Relaxed structures: R3m MoS2(0001) on R-3 ScCl3(0001)

4 cells of MoS2(0001) on 1 of ScCl3(0001), with [11-20] along [1-210]; the film is strained by −0.1% and −0.1% in the plane and +0.5% along its normal. The learned potential PET-MAD placed the film on the substrate, for up to three pairs of terminations. DFT then relaxed up to 6 Å on each side of the interface, with the rest of the substrate held and the rest of the film rigid, and the same atoms of each slab alone.

The interface (24 Cl, 16 Mo, 32 S and 8 Sc atoms), relaxed in r2SCAN+rVV10:
80
Lattice="6.3481 0 0 -3.174 5.4976 0 0 0 60.48" pbc="T T F"
Cl 4.307 0.133 7.533
Cl 1.132 1.699 7.533
Cl 4.08 3.667 7.534
Sc 6.345 0.001 8.951
Sc 3.17 1.834 8.951
Cl 2.043 0.128 10.362
Cl 5.213 1.708 10.365
Cl 2.257 3.662 10.363
Cl 0.92 1.835 13.433
Cl -2.046 3.783 13.433
Cl 1.125 5.378 13.433
Sc 0 0 14.846
Sc 0 3.665 14.848
Cl -0.92 1.831 16.261
Cl 2.049 3.785 16.261
Cl -1.129 5.379 16.261
Cl 4.094 0.002 19.302
Cl 1.128 1.951 19.302
Cl 4.299 3.545 19.302
Sc 3.174 1.833 20.717
Sc 0 3.665 20.716
Cl -1.125 1.953 22.13
Cl 2.046 3.547 22.13
Cl -0.92 5.496 22.13
Cl 4.254 0.118 25.175
Cl 1.083 1.714 25.174
Cl 4.051 3.662 25.176
Sc 3.128 1.832 26.589
Sc 3.127 5.497 26.579
Cl 1.986 0.133 27.996
Cl 5.169 1.691 28.004
Cl 2.232 3.666 28.006
S 1.317 2.709 31.314
S 4.49 2.719 31.315
S -0.259 5.462 31.319
S 2.908 5.462 31.311
Mo -0.269 1.797 32.868
Mo 2.907 1.797 32.871
Mo -1.852 4.549 32.87
Mo 1.323 4.544 32.87
S 1.318 2.712 34.423
S 4.494 2.715 34.423
S -0.264 5.462 34.425
S 2.908 5.464 34.423
S 1.316 0.882 37.505
S 4.49 0.882 37.505
S -0.271 3.631 37.505
S 2.903 3.631 37.505
Mo 1.316 2.714 39.062
Mo 4.49 2.714 39.062
Mo -0.271 5.463 39.062
Mo 2.903 5.463 39.062
S 1.316 0.882 40.618
S 4.49 0.882 40.618
S -0.271 3.631 40.618
S 2.903 3.631 40.618
S -0.271 1.798 43.737
S 2.903 1.798 43.737
S -1.858 4.547 43.737
S 1.316 4.547 43.737
Mo 1.316 0.882 45.293
Mo 4.49 0.882 45.293
Mo -0.271 3.631 45.293
Mo 2.903 3.631 45.293
S -0.271 1.798 46.849
S 2.903 1.798 46.849
S -1.858 4.547 46.849
S 1.316 4.547 46.849
S 1.314 2.725 49.884
S 4.488 2.725 49.884
S -0.273 5.473 49.884
S 2.901 5.473 49.884
Mo -0.273 1.807 51.439
Mo 2.901 1.807 51.439
Mo -1.86 4.555 51.439
Mo 1.314 4.555 51.439
S 1.314 2.724 52.994
S 4.488 2.724 52.994
S -0.273 5.472 52.994
S 2.901 5.472 52.994

The strained slab of R3m MoS2(0001) alone (16 Mo and 32 S atoms), relaxed in r2SCAN+rVV10:
48
Lattice="6.3481 0 0 -3.174 5.4976 0 0 0 35.84" pbc="T T F"
S 1.306 2.714 7.101
S 4.48 2.714 7.101
S -0.281 5.463 7.1
S 2.892 5.463 7.1
Mo -0.282 1.797 8.655
Mo 2.892 1.797 8.655
Mo -1.869 4.545 8.655
Mo 1.305 4.546 8.655
S 1.305 2.715 10.21
S 4.479 2.715 10.21
S -0.281 5.464 10.21
S 2.893 5.464 10.21
S 1.305 0.887 13.251
S 4.479 0.887 13.251
S -0.282 3.636 13.251
S 2.892 3.636 13.251
Mo 1.305 2.72 14.808
Mo 4.479 2.72 14.808
Mo -0.282 5.469 14.808
Mo 2.892 5.469 14.808
S 1.305 0.887 16.363
S 4.479 0.887 16.363
S -0.282 3.636 16.363
S 2.892 3.636 16.363
S -0.282 1.804 19.483
S 2.893 1.804 19.483
S -1.869 4.552 19.483
S 1.305 4.552 19.483
Mo 1.305 0.887 21.039
Mo 4.479 0.887 21.039
Mo -0.282 3.636 21.039
Mo 2.892 3.636 21.039
S -0.282 1.804 22.595
S 2.892 1.804 22.595
S -1.869 4.553 22.595
S 1.305 4.553 22.595
S 1.303 2.73 25.63
S 4.477 2.73 25.63
S -0.284 5.479 25.63
S 2.89 5.479 25.63
Mo -0.284 1.812 27.185
Mo 2.89 1.812 27.185
Mo -1.871 4.561 27.185
Mo 1.303 4.561 27.185
S 1.303 2.729 28.74
S 4.477 2.729 28.74
S -0.284 5.478 28.74
S 2.89 5.478 28.74
